Relaxed surfaces of MgNi3B2 (P6222)

Miller indices refer to the conventional cell with roughly a = 4.9 Å, c = 8.7 Å. A slab's termination, or an adsorbate's site, needn't be the most stable one. Unless it was free, the lattice is the bulk crystal's, which may come from another functional.

A (10-10) slab (18 B, 9 Mg and 27 Ni atoms), relaxed in r2SCAN with the first 18 atoms held:
54
Lattice="4.8435 0 0 0 8.6923 0 0 0 25.9544" pbc="T T F"
Mg 2.422 0 11.355
Ni 0 1.449 11.355
Mg 2.422 2.897 11.355
Ni 0 3.99 11.355
Mg 2.422 5.795 11.355
Ni 0 7.6 11.355
B 0 5.795 12.304
B 0.389 0 12.977
B 4.455 2.897 12.977
Ni 3.633 1.092 13.452
Ni 1.211 1.805 13.452
Ni 1.211 4.346 13.452
Ni 3.633 4.702 13.452
Ni 1.211 6.887 13.452
Ni 3.633 7.244 13.452
B 2.033 0 13.926
B 2.811 2.897 13.926
B 2.422 5.795 14.6
Mg 0.025 0.014 7.11
Mg 4.819 2.884 7.11
Mg 0 5.795 7.143
Ni 2.422 1.449 7.233
Ni 2.334 4.092 7.171
Ni 2.509 7.497 7.171
B 2.422 5.795 8.128
B 2.035 2.907 8.695
B 2.809 8.683 8.695
Ni 1.207 1.095 9.268
Ni 3.637 1.803 9.268
Ni 3.641 4.348 9.262
Ni 1.209 4.706 9.289
Ni 3.634 6.884 9.289
Ni 1.203 7.242 9.262
B 0.396 2.899 9.71
B 4.447 8.691 9.71
B 0 5.795 10.417
Mg 4.841 0.012 15.485
Mg 0.002 2.885 15.485
Ni 2.422 1.449 15.559
Ni 2.449 3.972 15.558
Mg 0 5.795 15.58
Ni 2.394 7.618 15.558
B 2.422 5.795 16.434
B 2.739 0.01 17.273
B 2.104 2.887 17.273
Ni 3.78 4.294 17.619
Ni 1.063 7.296 17.619
Ni 1.151 1.117 17.652
Ni 3.693 1.78 17.652
Ni 1.362 4.71 17.668
Ni 3.482 6.88 17.668
B 0.417 2.958 17.891
B 4.426 8.632 17.891
B 0 5.795 18.274

A (20-21) slab (36 B, 18 Mg and 54 Ni atoms), relaxed in r2SCAN with the first 40 atoms held:
108
Lattice="4.8435 0 0 2.4217 17.8835 0 0 0 26.3344" pbc="T T F"
Ni 3.633 12.183 10.898
B 5.232 10.663 11.019
Ni 6.054 12.529 10.981
Mg 2.422 4.649 11.238
Ni 3.633 14.653 11.494
B 2.811 16.519 11.456
Ni 6.054 14.999 11.577
Ni 4.843 6.404 11.661
Mg 2.422 7.466 11.917
B 4.455 1.452 12.135
B 4.843 4.427 12.16
Ni 6.054 17.47 12.173
Ni 1.211 0.279 12.341
Ni 4.843 8.874 12.257
B 4.843 13.322 12.354
B 4.455 16.296 12.379
Mg 2.422 10.283 12.597
Ni 1.211 2.749 12.937
Ni 4.843 11.345 12.853
Ni 3.633 3.096 13.02
B 2.811 1.23 13.058
Mg 2.422 13.099 13.276
Ni 1.211 5.219 13.533
B 5.232 7.085 13.495
Ni 3.633 5.566 13.616
Ni 4.843 14.854 13.7
Mg 2.422 15.916 13.956
Ni 3.633 8.036 14.212
B 4.455 9.902 14.174
B 4.843 12.877 14.199
Ni 4.843 17.324 14.296
B 2.422 3.888 14.392
B 2.033 6.863 14.417
Ni 1.211 8.729 14.379
Mg 4.843 0.849 14.636
Ni 2.422 1.911 14.892
Ni 6.054 11.199 14.975
B 2.811 9.679 15.097
Ni 3.633 11.545 15.059
Mg 4.843 3.666 15.315
Mg 4.798 5.572 7.246
Ni 6.131 15.641 7.527
Ni 2.507 7.255 7.589
B 5.2 17.386 7.583
Ni 3.711 16.069 7.705
Mg 4.869 8.439 7.766
Ni 1.247 0.642 8.071
Ni 3.566 1.242 8.23
B 2.379 5.409 8.165
B 6.923 17.306 8.213
B 2.026 2.465 8.268
Ni 2.427 9.844 8.264
B 2.589 14.354 8.347
Mg 4.842 11.215 8.471
Ni 2.38 12.431 8.729
Ni 3.552 3.729 8.828
B 0.323 2.278 8.851
Ni 1.177 4.1 8.955
Mg 4.894 14.039 9.096
B 2.808 8.085 9.328
Ni 3.635 6.181 9.504
Ni 1.198 6.54 9.555
Ni 2.411 15.864 9.668
Mg 4.828 16.872 9.937
B 2.019 10.896 10.017
Ni 6.041 9.004 10.148
B 2.457 13.852 10.109
Ni 4.839 0.448 10.2
B 4.435 7.849 10.32
Ni 3.627 9.705 10.328
B 4.833 4.863 10.352
Mg 2.428 1.802 10.597
Ni 4.833 2.893 10.802
Ni 6.059 13.658 15.579
B 5.256 15.52 15.558
Ni 3.641 14.008 15.692
Ni 2.391 5.419 15.759
Mg 4.837 6.512 15.949
B 2.037 0.452 16.207
B 2.413 3.448 16.192
Ni 3.643 16.479 16.23
Ni 2.404 7.862 16.351
Ni 6.064 17.185 16.395
B 2.461 12.343 16.455
B 6.874 15.293 16.545
Mg 4.819 9.335 16.618
Ni 2.401 10.332 16.886
Ni 3.67 1.77 16.956
Ni 1.3 2.121 17.083
B 0.42 0.236 17.19
Mg 4.882 12.194 17.492
Ni 3.521 4.178 17.635
Ni 1.064 4.584 17.698
B 2.706 6.028 17.702
Ni 2.387 13.769 17.841
Mg 4.861 15.058 18.138
B 4.81 2.886 18.206
B 2.575 11.84 18.215
B 4.407 5.831 18.262
Ni 1.109 7.068 18.306
B 2.052 8.884 18.34
Ni 2.435 16.376 18.3
Ni 3.642 7.661 18.475
Mg 2.456 0.089 18.732
Ni 4.9 1.023 18.896
Ni 3.689 10.12 18.852
B 5.174 8.804 18.965
Ni 6.111 10.549 19.025

A (10-11) slab (36 B, 18 Mg and 54 Ni atoms), relaxed in r2SCAN:
108
Lattice="4.8435 0 0 0 19.3029 0 0 0 25.6531" pbc="T T F"
Ni 2.381 1.4 7.406
Mg 4.821 2.362 7.684
Ni 1.247 7.066 7.742
Mg 2.513 12.113 7.772
Ni 3.694 16.766 7.752
Ni 3.669 7.454 8.006
Ni 1.274 17.133 7.986
B 0.327 8.758 8.114
B 2.76 18.508 8.083
Ni 2.35 3.719 8.203
B 2.562 5.673 8.287
Ni 4.841 13.383 8.29
B 0.157 15.344 8.282
B 2.058 8.573 8.723
Mg 0.011 5.119 8.849
Ni 3.643 9.816 8.778
B 4.456 18.192 8.813
Mg 2.456 14.82 8.864
Ni 1.192 0.07 8.963
Ni 1.145 10.373 9.029
B 2.016 1.955 9.242
Ni 3.603 0.636 9.275
B 4.432 11.615 9.26
B 2.426 4.802 9.882
Ni 2.356 6.864 9.903
B 0.042 14.482 9.919
Ni 0.015 16.515 9.916
B 2.767 11.157 10.047
B 0.363 1.506 10.106
Ni 3.597 3.002 10.26
Mg 4.782 7.762 10.329
Ni 1.216 12.644 10.261
Mg 2.434 17.421 10.37
Ni 1.176 3.347 10.465
Ni 3.629 13.013 10.46
Ni 2.399 9.205 10.856
Ni 4.834 18.782 11.02
Ni 3.618 5.275 11.397
Ni 1.242 14.932 11.43
Mg 0.011 10.454 11.477
Mg 2.368 0.78 11.564
Ni 1.192 5.595 11.601
Ni 3.66 15.26 11.621
B 2.81 7.094 11.791
B 0.393 16.756 11.841
Ni 4.786 1.786 12.031
B 4.829 3.812 11.982
Ni 2.435 11.442 12.004
B 2.456 13.468 11.992
B 4.451 6.703 12.624
Ni 1.209 7.929 12.605
B 2.033 16.339 12.691
Mg 2.407 3.396 12.827
Mg 0.027 13.047 12.827
Ni 3.632 17.53 12.757
Ni 3.632 8.565 12.896
B 4.451 0.089 13.029
B 2.033 9.756 12.962
Ni 1.209 18.166 13.048
Ni 4.786 5.006 13.622
Ni 2.435 14.653 13.649
B 4.829 2.98 13.671
B 2.456 12.627 13.661
B 0.393 9.339 13.812
B 2.81 19.001 13.862
Ni 3.66 10.835 14.032
Ni 1.192 1.197 14.052
Mg 2.368 6.012 14.089
Ni 1.242 11.163 14.223
Mg 0.011 15.641 14.176
Ni 3.618 1.517 14.256
Ni 4.834 7.313 14.633
Ni 2.399 16.89 14.798
Ni 1.176 3.445 15.188
Ni 3.629 13.082 15.193
Mg 2.434 8.674 15.283
Mg 4.782 18.333 15.324
Ni 3.597 3.79 15.393
Ni 1.216 13.451 15.392
B 0.363 5.286 15.547
B 2.767 14.938 15.606
Ni 0.015 9.58 15.737
B 0.042 11.613 15.734
Ni 2.356 19.231 15.75
B 2.426 1.99 15.771
B 2.016 4.837 16.412
Ni 3.603 6.156 16.378
B 4.432 14.48 16.393
Ni 1.145 15.722 16.624
Ni 1.192 6.722 16.691
Mg 0.011 1.673 16.805
B 4.456 7.903 16.84
Mg 2.456 11.275 16.789
Ni 3.643 16.279 16.875
B 2.058 17.522 16.931
B 2.562 1.119 17.366
B 0.157 10.751 17.371
Ni 4.841 12.712 17.363
Ni 2.35 3.073 17.45
B 0.327 17.337 17.539
B 2.76 7.587 17.57
Ni 3.669 18.641 17.647
Ni 1.274 8.962 17.667
Ni 3.694 9.329 17.901
Mg 2.513 13.982 17.882
Ni 1.247 19.029 17.911
Mg 4.821 4.43 17.969
Ni 2.381 5.393 18.247

A (11-20) slab (30 B, 15 Mg and 45 Ni atoms), relaxed in r2SCAN:
90
Lattice="8.3891 0 0 0 8.6923 0 0 0 26.4286" pbc="T T F"
Ni 1.974 1.397 7.314
Ni 2.011 4.076 7.292
Ni 2.065 7.464 7.277
B 2.672 5.767 8.021
Mg 8.351 2.835 8.24
B 5.591 2.863 8.343
Mg 0.106 5.756 8.333
B 3.249 8.653 8.262
Mg 8.373 8.667 8.34
Ni 4.11 1.783 8.353
Ni 4.286 4.349 8.417
Ni 4.271 6.87 8.414
B 5.021 0.027 8.517
B 2.479 2.88 8.708
B 5.736 5.709 8.915
Ni 6.283 1.386 9.452
Ni 6.328 7.548 9.462
Ni 2.084 1.058 9.607
Ni 6.427 3.982 9.567
Ni 2.159 4.697 9.639
Ni 2.121 7.229 9.629
B 1.641 2.881 10.396
B 6.824 5.795 10.383
Mg 4.217 2.892 10.736
B 7.422 8.676 10.74
B 0.939 0.003 10.806
Ni 8.366 1.8 10.753
Ni 0.054 4.338 10.82
Mg 4.175 5.801 10.849
Ni 0.009 6.891 10.785
Mg 4.189 8.681 10.836
B 6.814 2.911 11.234
B 1.64 5.795 11.199
Ni 6.303 1.095 11.981
Ni 2.082 1.448 11.997
Ni 2.138 3.985 12.012
Ni 6.328 4.715 12.002
Ni 6.294 7.243 11.99
Ni 2.087 7.605 12.026
B 5.829 2.9 12.812
B 2.579 5.802 12.834
B 3.254 0 13.214
B 5.164 0 13.214
Mg 8.363 0 13.214
Ni 4.201 1.803 13.183
Mg 0.029 2.889 13.214
Ni 4.234 4.346 13.214
Mg 0.029 5.803 13.214
Ni 4.201 6.889 13.245
B 2.579 2.891 13.594
B 5.829 5.792 13.617
Ni 2.087 1.087 14.403
Ni 6.294 1.45 14.439
Ni 6.328 3.977 14.426
Ni 2.138 4.707 14.417
Ni 2.082 7.245 14.432
Ni 6.303 7.597 14.448
B 1.64 2.897 15.23
B 6.814 5.781 15.194
Mg 4.189 0.011 15.593
Ni 0.009 1.801 15.644
Mg 4.175 2.891 15.58
Ni 0.054 4.354 15.609
B 0.939 8.69 15.623
B 7.422 0.016 15.689
Mg 4.217 5.8 15.693
Ni 8.366 6.893 15.676
B 6.824 2.897 16.045
B 1.641 5.811 16.033
Ni 2.121 1.464 16.799
Ni 2.159 3.995 16.79
Ni 2.084 7.634 16.822
Ni 6.427 4.71 16.862
Ni 6.328 1.144 16.967
Ni 6.283 7.306 16.977
B 5.736 2.984 17.514
B 2.479 5.812 17.721
B 5.021 8.665 17.912
Ni 4.271 1.823 18.015
Ni 4.286 4.343 18.011
Mg 8.373 0.025 18.089
Mg 0.106 2.936 18.096
B 5.591 5.829 18.086
Ni 4.11 6.91 18.075
B 3.249 0.039 18.166
Mg 8.351 5.857 18.189
B 2.672 2.925 18.408
Ni 2.011 4.617 19.137
Ni 1.974 7.296 19.114
Ni 2.065 1.228 19.152
